Relaxed structures from a DFT study of these cases:
- the reaction MoO2Cl* + H2 → (MoO2Cl·H2)* (with its H-H bond parted) on hydroxylated monoclinic ZrO2(-111), with 4.5 bridging OH per nm², carrying the product of O-H* + MoO2Cl2 → O-MoO2Cl* + HCl
- the reaction MoO2Cl* + H2 → MoHO2* + HCl on hydroxylated monoclinic ZrO2(-111), with 4.5 bridging OH per nm², carrying the product of O-H* + MoO2Cl2 → O-MoO2Cl* + HCl
- H2 adsorbed on hydroxylated monoclinic ZrO2(-111), with 4.5 bridging OH per nm², carrying the product of O-H* + MoO2Cl2 → O-MoO2Cl* + HCl
- the reaction MoO2Cl* + H2 → MoHOCl(OH)* on hydroxylated monoclinic ZrO2(-111), with 4.5 bridging OH per nm², carrying the product of O-H* + MoO2Cl2 → O-MoO2Cl* + HCl

They can include metastable forms and reference structures, such as a clean host or a free molecule. Learned potentials proposed many of the starting structures, and made any amorphous part.

A slab (ClH13MoO80Zr36), relaxed in r2SCAN+rVV10 with the first 45 atoms held:
131
Lattice="11.9703 0 0 -4.9808 11.1149 0 0 0 27.5" pbc="T T F"
H 0.136 2.003 6.001
H 6.455 5.707 6.001
H 0.808 9.414 6
H 7.439 2.71 6.131
H 1.79 6.416 6.131
H -3.862 10.115 6.135
O -0.314 2.757 6.399
O 6.005 6.461 6.4
O 0.357 10.167 6.4
O 7.946 3.331 6.665
O 2.297 7.037 6.664
O -3.355 10.739 6.665
O 10.665 0.424 7.316
O 5.014 4.129 7.315
O -0.636 7.834 7.316
O 4.15 0.677 7.63
O 8.146 0.699 7.563
Zr 9.684 2.355 7.648
O -1.501 4.382 7.631
O 2.496 4.404 7.561
Zr 4.033 6.059 7.648
O -3.154 8.109 7.562
O 4.819 8.087 7.63
Zr -1.617 9.764 7.648
Zr 3.741 2.632 8.046
Zr -1.91 6.337 8.046
Zr 4.411 10.042 8.046
Zr 6.226 0.108 8.101
Zr 0.575 3.813 8.1
Zr 6.894 7.518 8.101
O 1.75 2.014 8.175
O 8.07 5.719 8.178
O 2.42 9.424 8.178
Zr 0.501 0.4 8.405
Zr 6.821 4.106 8.405
Zr 1.17 7.811 8.405
O 5.89 2.14 8.743
O 0.24 5.845 8.743
O 6.559 9.55 8.743
O -0.659 2.231 9.026
O 5.661 5.936 9.027
O 0.01 9.641 9.027
O 8.57 3.07 9.241
O 2.919 6.775 9.241
O -2.731 10.48 9.24
O 3.79 2.996 9.992
O -1.847 6.719 9.99
O 4.464 10.416 9.983
O 6.673 0.198 10.314
O 1.034 3.892 10.327
O 7.358 7.602 10.317
O 0.251 0.315 10.544
O 6.561 4.018 10.544
O 0.907 7.724 10.546
Zr 5.559 2.035 10.845
Zr 6.223 9.437 10.835
Zr -0.094 5.739 10.868
O 4.243 0.464 11.049
O -1.401 4.169 11.026
O 4.918 7.877 11.032
Zr -0.281 2.338 11.174
Zr 6.04 6.041 11.168
Zr 0.394 9.743 11.166
Zr 8.62 3.557 11.259
Zr 2.967 7.252 11.254
Zr -2.677 10.967 11.276
O 9.735 1.736 11.395
O 4.084 5.423 11.396
O -1.56 9.144 11.447
Zr 8.425 0.17 11.573
Zr 2.772 3.858 11.593
Zr -2.851 7.546 11.587
O 1.775 1.858 11.911
O 8.105 5.577 11.885
O 2.461 9.284 11.858
O 7.297 1.996 12.108
O 1.655 5.695 12.111
O -4.009 9.399 12.105
O 4.547 2.896 12.449
O 5.244 10.371 12.416
O -1.106 6.594 12.463
O -0.24 2.783 13.209
O 6.071 6.461 13.183
O 0.463 10.229 13.193
O 8.981 3.638 13.394
O 3.334 7.357 13.386
O -2.385 11.059 13.489
O 8.105 0.044 13.665
O 2.429 3.743 13.694
O -3.178 7.453 13.693
Zr 7.82 5.475 14.025
Zr 2.215 9.166 14.005
Zr 1.503 1.778 14.065
O 0.91 7.583 14.23
Zr 7.796 2.089 14.324
O 6.587 3.879 14.314
Zr 2.081 5.78 14.33
Zr -3.656 9.437 14.251
Zr 4.583 3.281 14.388
Zr 5.228 10.655 14.37
Zr -1.056 6.953 14.472
O 0.282 0.132 14.556
O 6.372 8.834 14.555
O 5.849 1.508 14.822
O 9.829 1.51 14.806
Zr -1.36 3.551 14.806
O 0.145 5.185 14.769
O 4.169 5.218 14.791
Zr 4.944 7.237 14.772
Zr -0.544 11.067 14.777
O -1.571 9.076 14.89
O 3.324 1.753 15.11
O -2.353 5.445 15.088
O 3.97 9.182 15.142
O 6.722 6.348 15.742
O 1.173 9.977 15.672
O 0.382 2.621 15.762
O 8.664 3.129 16.038
O 2.958 6.842 16.007
H 7.247 7.013 16.211
H 0.213 1.932 16.413
H 8.223 3.882 16.448
H 2.484 7.565 16.432
O -3.561 8.912 16.434
H 1.564 10.319 16.479
O -0.966 7.506 16.732
O -1.156 10.591 16.846
Mo -1.882 8.977 17.005
H -1.04 4.854 17.436
H -1.158 4.173 17.719
Cl -2.177 8.89 19.267

A slab (ClH11MoO80Zr36), relaxed in r2SCAN+rVV10 with the first 45 atoms held:
129
Lattice="11.9703 0 0 -4.9808 11.1149 0 0 0 27.5" pbc="T T F"
H 0.136 2.003 6.001
H 6.455 5.707 6.001
H 0.808 9.414 6
H 7.439 2.71 6.131
H 1.79 6.416 6.131
H -3.862 10.115 6.135
O -0.314 2.757 6.399
O 6.005 6.461 6.4
O 0.357 10.167 6.4
O 7.946 3.331 6.665
O 2.297 7.037 6.664
O -3.355 10.739 6.665
O 10.665 0.424 7.316
O 5.014 4.129 7.315
O -0.636 7.834 7.316
O 4.15 0.677 7.63
O 8.146 0.699 7.563
Zr 9.684 2.355 7.648
O -1.501 4.382 7.631
O 2.496 4.404 7.561
Zr 4.033 6.059 7.648
O -3.154 8.109 7.562
O 4.819 8.087 7.63
Zr -1.617 9.764 7.648
Zr 3.741 2.632 8.046
Zr -1.91 6.337 8.046
Zr 4.411 10.042 8.046
Zr 6.226 0.108 8.101
Zr 0.575 3.813 8.1
Zr 6.894 7.518 8.101
O 1.75 2.014 8.175
O 8.07 5.719 8.178
O 2.42 9.424 8.178
Zr 0.501 0.4 8.405
Zr 6.821 4.106 8.405
Zr 1.17 7.811 8.405
O 5.89 2.14 8.743
O 0.24 5.845 8.743
O 6.559 9.55 8.743
O -0.659 2.231 9.026
O 5.661 5.936 9.027
O 0.01 9.641 9.027
O 8.57 3.07 9.241
O 2.919 6.775 9.241
O -2.731 10.48 9.24
O 3.79 2.995 9.993
O -1.848 6.719 9.991
O 4.464 10.415 9.983
O 6.673 0.199 10.314
O 1.034 3.892 10.328
O 7.358 7.602 10.318
O 0.251 0.315 10.543
O 6.56 4.018 10.543
O 0.907 7.723 10.546
Zr 5.559 2.035 10.845
Zr 6.223 9.436 10.835
Zr -0.095 5.74 10.87
O 4.244 0.463 11.05
O -1.401 4.169 11.026
O 4.919 7.877 11.033
Zr -0.28 2.336 11.171
Zr 6.04 6.04 11.169
Zr 0.394 9.743 11.167
Zr 8.619 3.557 11.257
Zr 2.967 7.251 11.254
Zr -2.677 10.966 11.277
O 9.734 1.736 11.394
O 4.084 5.423 11.395
O -1.56 9.144 11.447
Zr 8.425 0.17 11.573
Zr 2.772 3.858 11.594
Zr -2.851 7.546 11.589
O 1.775 1.857 11.912
O 8.104 5.577 11.886
O 2.461 9.283 11.857
O 7.297 1.997 12.108
O 1.655 5.695 12.112
O -4.009 9.398 12.105
O 4.548 2.898 12.45
O 5.244 10.371 12.415
O -1.106 6.594 12.467
O -0.237 2.781 13.203
O 6.07 6.459 13.184
O 0.462 10.227 13.193
O 8.978 3.64 13.391
O 3.333 7.356 13.386
O -2.387 11.06 13.49
O 8.102 0.043 13.663
O 2.428 3.742 13.696
O -3.178 7.452 13.695
Zr 7.82 5.477 14.027
Zr 2.214 9.166 14.005
Zr 1.502 1.778 14.068
O 0.91 7.583 14.236
Zr 7.796 2.089 14.325
O 6.59 3.879 14.324
Zr 2.081 5.781 14.331
Zr -3.655 9.438 14.253
Zr 4.583 3.28 14.39
Zr 5.228 10.653 14.369
Zr -1.056 6.952 14.479
O 0.281 0.135 14.56
O 6.372 8.834 14.553
O 5.848 1.509 14.822
O 9.828 1.508 14.794
Zr -1.361 3.551 14.789
O 0.145 5.184 14.766
O 4.17 5.217 14.789
Zr 4.944 7.237 14.773
Zr -0.545 11.066 14.779
O -1.572 9.078 14.889
O 3.322 1.754 15.111
O -2.353 5.442 15.095
O 3.969 9.181 15.142
O 6.722 6.351 15.743
O 1.172 9.979 15.672
O 0.363 2.627 15.771
O 8.683 3.13 16.039
O 2.962 6.839 16.008
H 7.246 7.018 16.211
H 0.173 1.921 16.397
H 8.241 3.885 16.445
H 2.487 7.56 16.436
O -3.561 8.917 16.432
H 1.562 10.317 16.48
O -0.967 7.516 16.737
O -1.155 10.595 16.847
Mo -1.884 8.984 17.01
Cl -2.186 8.903 19.27
